Relaxed point defects in ZnTiO3 (R-3)

Each is one defect in a periodic cell, named by the atoms that it adds and removes. Nearby atoms may have rearranged, and its site needn't be the most stable one. Unless it was free, the lattice is the bulk crystal's, which may come from another functional.

One O vacancy (O47Ti16Zn16), relaxed in HSE06:
79
Lattice="5.0673 8.7768 0 5.0673 -8.7768 0 0 23.4049 -9.2759" pbc="T T T"
Ti 5.064 17.543 -9.02
Ti 2.552 21.931 -9.012
Ti 7.605 21.935 -9.029
Ti 5.062 26.322 -8.985
O 5.778 19.046 -8.272
O 5.95 21.785 -8.253
O 6.053 16.175 -8.199
O 3.394 17.374 -8.193
O 3.514 20.579 -8.203
O 8.584 20.569 -8.205
O 0.859 21.759 -8.21
O 3.232 23.454 -8.177
O 8.297 23.468 -8.207
O 6.043 24.949 -8.19
O 3.388 26.169 -8.189
O 5.772 27.852 -8.192
Zn 5.073 14.614 -7.384
Zn 2.576 19.022 -7.357
Zn 7.527 19.061 -7.34
Zn 5.079 23.364 -7.343
Zn 5.068 11.692 -6.608
Zn 2.528 16.091 -6.6
Zn 7.608 16.099 -6.588
Zn 4.801 20.88 -6.132
O 6.63 14.523 -5.754
O 4.382 7.224 -5.737
O 6.735 8.941 -5.734
O 4.079 10.143 -5.74
O 1.806 11.645 -5.735
O 6.915 11.642 -5.74
O 4.203 13.333 -5.75
O 1.546 14.524 -5.73
O 4.37 16.034 -5.73
O 6.736 17.73 -5.744
O 4.078 18.948 -5.723
Ti 5.058 8.784 -4.939
Ti 2.545 13.128 -4.936
Ti 5.065 17.598 -4.933
Ti 7.465 13.165 -4.835
Ti 5.126 5.877 -4.362
Ti 2.529 10.229 -4.372
Ti 7.593 10.225 -4.361
Ti 5.015 14.688 -4.39
O 6.045 4.476 -3.566
O 3.418 5.647 -3.648
O 3.502 8.861 -3.574
O 8.582 8.878 -3.553
O 0.854 10.078 -3.566
O 5.909 10.072 -3.568
O 3.221 11.77 -3.568
O 6.026 13.276 -3.563
O 3.393 14.469 -3.559
O 5.76 16.166 -3.566
O 5.766 7.398 -3.543
O 8.272 11.761 -3.542
Zn 5.056 2.926 -2.692
Zn 2.543 7.275 -2.733
Zn 7.615 7.319 -2.686
Zn 5.05 11.695 -2.7
Zn 5.071 -0.02 -1.92
Zn 2.537 4.362 -1.871
Zn 7.605 4.378 -1.921
Zn 5.069 8.772 -1.936
O 4.375 -4.47 -1.11
O 6.744 -2.769 -1.13
O 4.084 -1.576 -1.096
O 1.848 -0.075 -1.1
O 6.922 -0.07 -1.119
O 4.208 1.617 -1.086
O 9.263 1.617 -1.115
O 1.551 2.79 -1.121
O 6.615 2.818 -1.097
O 4.383 4.305 -1.099
O 6.737 6.008 -1.11
O 4.092 7.191 -1.131
Ti 2.535 1.451 -0.28
Ti 7.596 1.453 -0.294
Ti 5.075 5.846 -0.289
Ti 5.082 -2.945 -0.237
